Relaxed structures: F-43m AlSb(110) on R-3m RbHoSe2(10-14)

3 cells of AlSb(110) on 2 of RbHoSe2(10-14), with [1-10] along [1-210]; the film is strained by +0.1% and −4.2% in the plane and +1.1% along its normal. The learned potential PET-MAD placed the film on the substrate, for up to three pairs of terminations. DFT then relaxed up to 6 Å on each side of the interface, with the rest of the substrate held and the rest of the film rigid, and the same atoms of each slab alone.

The interface (33 Al, 12 Ho, 12 Rb, 33 Sb and 24 Se atoms), relaxed in r2SCAN+rVV10:
114
Lattice="4.1762 0 0 0 18.5086 0 0 0 56" pbc="T T F"
Se 0.002 2.468 7.505
Rb 2.094 8.978 7.494
Se 0.002 11.722 7.505
Rb 2.094 18.232 7.494
Ho 2.086 4.283 7.992
Se 0 6.285 7.954
Ho 2.086 13.538 7.992
Se 0 15.54 7.954
Rb 0.001 1.654 10.821
Se 2.087 4.351 10.752
Ho 4.174 6.362 10.838
Rb 0.001 10.908 10.821
Se 2.087 13.605 10.752
Ho 4.174 15.616 10.838
Se 2.087 8.289 11.046
Se 2.087 17.543 11.046
Se 0 6.275 13.748
Se 0 15.529 13.748
Rb 2.088 3.6 13.969
Ho 2.088 8.228 13.969
Rb 2.088 12.855 13.969
Ho 2.088 17.482 13.969
Se 0 0.926 14.189
Se 0 10.18 14.189
Se 2.088 8.159 16.835
Se 2.088 17.414 16.835
Ho 0 0.858 17.055
Rb 0 5.485 17.055
Ho 0 10.112 17.055
Rb 0 14.739 17.055
Se 2.088 2.811 17.276
Se 2.088 12.065 17.276
Se 0 0.793 19.854
Se 0 10.046 20.045
Ho 2.089 2.678 20.089
Rb 2.091 7.284 20.068
Ho 2.087 12.056 20.198
Rb 2.089 16.775 20.244
Se 4.175 14.023 20.352
Se 0.001 4.684 20.483
Se 2.088 2.257 22.802
Rb 2.083 8.995 23.142
Se 2.087 12.204 23.072
Ho 4.175 14.044 23.184
Ho 0 4.068 23.264
Se 2.087 16.099 23.541
Rb 0 0.082 24.127
Se 2.087 5.82 24.174
Sb 4.173 8.938 26.07
Al 2.087 16.027 26.073
Sb 4.174 2.931 26.192
Al 2.086 4.521 26.246
Sb 4.175 14.504 26.278
Al 2.084 10.285 26.832
Sb 2.085 18.096 28.047
Al 4.173 1.256 28.233
Al 4.172 7.527 28.374
Sb 2.084 5.957 28.456
Sb 2.083 12.032 28.724
Al 4.171 13.576 28.674
Sb 4.172 2.692 30.542
Al 2.083 16.822 30.484
Al 2.083 4.333 30.594
Sb 4.172 8.894 30.645
Sb 4.171 15.227 30.698
Al 2.083 10.426 30.772
Al 4.173 1.277 32.825
Sb 2.082 5.851 32.825
Al 4.173 7.446 32.825
Sb 2.082 12.02 32.825
Al 4.173 13.616 32.825
Sb 2.082 18.19 32.825
Sb 4.17 2.766 35.028
Al 2.085 4.362 35.028
Sb 4.17 8.935 35.028
Al 2.085 10.531 35.028
Sb 4.17 15.105 35.028
Al 2.085 16.701 35.028
Al 4.173 1.277 37.231
Sb 2.082 5.851 37.231
Al 4.173 7.446 37.231
Sb 2.082 12.02 37.231
Al 4.173 13.616 37.231
Sb 2.082 18.19 37.231
Sb 4.17 2.766 39.434
Al 2.085 4.362 39.434
Sb 4.17 8.935 39.434
Al 2.085 10.531 39.434
Sb 4.17 15.105 39.434
Al 2.085 16.701 39.434
Al 4.173 1.277 41.637
Sb 2.082 5.851 41.637
Al 4.173 7.446 41.637
Sb 2.082 12.02 41.637
Al 4.173 13.616 41.637
Sb 2.082 18.19 41.637
Al 2.087 4.338 43.81
Al 2.087 10.508 43.81
Al 2.087 16.677 43.81
Sb 4.175 2.735 43.864
Sb 4.175 8.905 43.864
Sb 4.175 15.074 43.864
Sb 2.087 5.862 45.983
Sb 2.087 12.031 45.983
Sb 2.087 18.201 45.983
Al 0.001 1.308 46.145
Al 0.001 7.477 46.145
Al 0.001 13.647 46.145
Al 2.082 3.848 47.662
Al 2.082 10.017 47.662
Al 2.082 16.187 47.662
Sb 4.17 2.55 48.514
Sb 4.17 8.72 48.514
Sb 4.17 14.89 48.514

The strained slab of F-43m AlSb(110) alone (33 Al and 33 Sb atoms), relaxed in r2SCAN+rVV10:
66
Lattice="4.1762 0 0 0 18.5086 0 0 0 35.84" pbc="T T F"
Sb 4.166 2.547 6.623
Sb 4.167 8.717 6.623
Sb 4.166 14.886 6.623
Al 2.078 3.86 7.466
Al 2.078 10.029 7.466
Al 2.078 16.199 7.466
Al 4.168 1.31 9.002
Al 4.168 7.479 9.002
Al 4.168 13.649 9.002
Sb 2.08 5.871 9.154
Sb 2.08 12.04 9.154
Sb 2.08 18.21 9.153
Sb 4.168 2.739 11.28
Al 2.08 4.344 11.338
Sb 4.168 8.909 11.28
Al 2.08 10.514 11.338
Sb 4.168 15.078 11.28
Al 2.08 16.683 11.338
Al 4.168 1.278 13.512
Sb 2.077 5.852 13.512
Al 4.168 7.447 13.512
Sb 2.077 12.021 13.512
Al 4.168 13.617 13.512
Sb 2.077 18.191 13.512
Sb 4.165 2.767 15.715
Al 2.08 4.362 15.716
Sb 4.165 8.936 15.715
Al 2.08 10.532 15.716
Sb 4.165 15.106 15.715
Al 2.08 16.701 15.716
Al 4.168 1.278 17.919
Sb 2.077 5.852 17.918
Al 4.168 7.447 17.919
Sb 2.077 12.021 17.918
Al 4.168 13.617 17.919
Sb 2.077 18.191 17.918
Sb 4.165 2.767 20.122
Al 2.08 4.362 20.122
Sb 4.165 8.936 20.122
Al 2.08 10.532 20.122
Sb 4.165 15.106 20.122
Al 2.08 16.701 20.122
Al 4.168 1.278 22.325
Sb 2.077 5.852 22.325
Al 4.168 7.447 22.325
Sb 2.077 12.021 22.325
Al 4.168 13.617 22.325
Sb 2.077 18.191 22.325
Al 2.082 4.339 24.497
Al 2.082 10.509 24.497
Al 2.082 16.678 24.497
Sb 4.17 2.736 24.552
Sb 4.17 8.905 24.552
Sb 4.17 15.075 24.552
Sb 2.082 5.862 26.671
Sb 2.082 12.032 26.671
Sb 2.082 18.202 26.671
Al 4.172 1.309 26.833
Al 4.172 7.478 26.833
Al 4.172 13.648 26.833
Al 2.077 3.849 28.35
Al 2.077 10.018 28.35
Al 2.077 16.188 28.35
Sb 4.165 2.551 29.202
Sb 4.165 8.721 29.202
Sb 4.165 14.89 29.202
